Relaxed surfaces of SrB4O7 (Pmn21)

Miller indices refer to the conventional cell with roughly a = 10.7 Å, b = 4.4 Å, c = 4.2 Å. A slab's termination, or an adsorbate's site, needn't be the most stable one. Unless it was free, the lattice is the bulk crystal's, which may come from another functional.

A (110) slab (24 B, 42 O and 6 Sr atoms), relaxed in r2SCAN:
72
Lattice="4.2378 0 0 0 11.5982 0 0 0 27.4972" pbc="T T F"
O 2.652 2.691 7.526
B 4.018 2.921 7.723
O 0.534 1.758 7.813
B 1.921 1.561 7.885
O 0.177 4.163 7.975
O 2.958 7.786 8.061
O 0.834 8.804 8.096
O 2.318 0.392 8.365
B 0.012 7.813 8.551
B 2.113 8.705 8.609
Sr 2.263 4.85 9.08
O 0.445 6.933 9.503
Sr 0.114 11.429 9.531
O 2.477 9.442 9.705
O 3.004 2.521 10.414
B 0.061 2.813 10.729
O 0.5 4.116 10.743
B 0.124 7.252 10.942
B 2.345 8.767 11.017
O 0.853 1.765 11.072
O 2.953 7.498 11.08
O 0.848 8.588 11.294
B 2.267 1.772 11.454
O 2.714 0.401 11.599
O 0.579 6.254 11.827
B 0.122 4.905 11.917
O 2.958 9.63 12.071
O 2.94 4.821 12.155
O 0.818 10.728 12.303
B 0.23 9.452 12.416
B 2.232 10.96 12.474
O 2.448 2.464 12.749
B 2.332 3.871 13.009
O 0.826 4.239 13.115
Sr 2.345 7.007 13.596
O 0.412 8.686 13.618
Sr 0.226 1.329 13.901
O 2.531 11.248 13.879
O 2.945 4.097 14.382
B 0.213 4.465 14.488
O 0.329 5.872 14.748
B 0.114 8.973 15.023
B 2.349 10.482 15.081
O 2.937 9.206 15.194
O 0.821 3.514 15.342
O 0.839 10.304 15.426
B 2.241 3.431 15.58
O 2.697 2.081 15.67
O 0.595 7.934 15.898
B 0.148 6.564 16.043
O 2.967 11.346 16.204
O 0.834 0.837 16.417
O 2.972 6.571 16.425
B 0.226 11.166 16.48
B 2.243 1.084 16.555
O 2.619 4.22 16.754
B 2.18 5.523 16.768
O 0.886 5.815 17.083
O 0.358 10.492 17.792
O 2.564 1.403 17.994
Sr 2.233 8.504 17.967
Sr 0.144 3.486 18.417
B 2.131 0.523 18.947
B 4.232 11.229 18.888
O 0.199 7.944 19.133
O 0.839 0.55 19.436
O 2.953 11.13 19.401
O 2.296 4.173 19.522
B 4.04 6.774 19.613
O 2.653 6.578 19.684
B 1.899 5.415 19.774
O 0.533 5.645 19.972

A (010) slab (24 B, 42 O and 6 Sr atoms), relaxed in r2SCAN:
72
Lattice="4.2378 0 0 0 10.7193 0 0 0 27.5167" pbc="T T F"
O 2.871 2.443 7.799
O 2.871 8.276 7.799
O 2.601 0 8.161
O 0.731 1.479 8.243
B 4.169 2.547 8.182
B 4.169 8.172 8.182
O 0.731 9.24 8.243
Sr 2.3 5.36 8.358
B 2.155 1.313 8.466
B 2.155 9.407 8.466
O 0.347 3.831 8.657
O 0.347 6.889 8.657
O 2.411 1.517 9.977
O 2.411 9.203 9.977
B 0.066 4.051 10.114
B 0.066 6.668 10.114
Sr 0.144 0 10.445
O 2.881 3.918 10.353
O 2.881 6.801 10.353
O 0.548 5.36 10.48
B 2.27 2.673 10.752
B 2.27 8.046 10.752
O 0.753 3.001 10.956
O 0.753 7.718 10.956
O 2.87 2.39 12.133
O 2.87 8.33 12.133
B 0.138 2.665 12.334
B 0.138 8.055 12.334
O 2.627 0 12.569
Sr 2.274 5.36 12.576
O 0.738 1.449 12.731
O 0.738 9.27 12.731
B 2.161 1.301 12.975
B 2.161 9.418 12.975
O 0.335 3.839 13.128
O 0.335 6.88 13.128
O 2.454 1.521 14.388
O 2.454 9.199 14.388
B 0.042 4.059 14.542
B 0.042 6.661 14.542
O 2.857 3.911 14.785
O 2.857 6.809 14.785
Sr 0.155 0 14.941
O 0.508 5.36 14.948
B 2.257 2.695 15.182
B 2.257 8.024 15.182
O 0.751 2.97 15.384
O 0.751 7.749 15.384
O 2.872 2.358 16.561
O 2.872 8.361 16.561
B 0.151 2.686 16.765
B 0.151 8.033 16.765
O 2.667 0 17.036
Sr 2.262 5.36 17.071
O 0.762 1.441 17.164
O 0.762 9.278 17.164
B 2.185 1.308 17.402
B 2.185 9.411 17.402
O 0.292 3.843 17.539
O 0.292 6.876 17.539
O 2.466 1.529 18.86
O 2.466 9.19 18.86
B 0.036 4.047 19.051
B 0.036 6.672 19.051
Sr 0.181 0 19.159
B 2.05 2.813 19.334
O 2.85 3.88 19.273
O 2.85 6.839 19.273
B 2.05 7.907 19.334
O 0.482 5.36 19.356
O 0.752 2.916 19.718
O 0.752 7.803 19.718
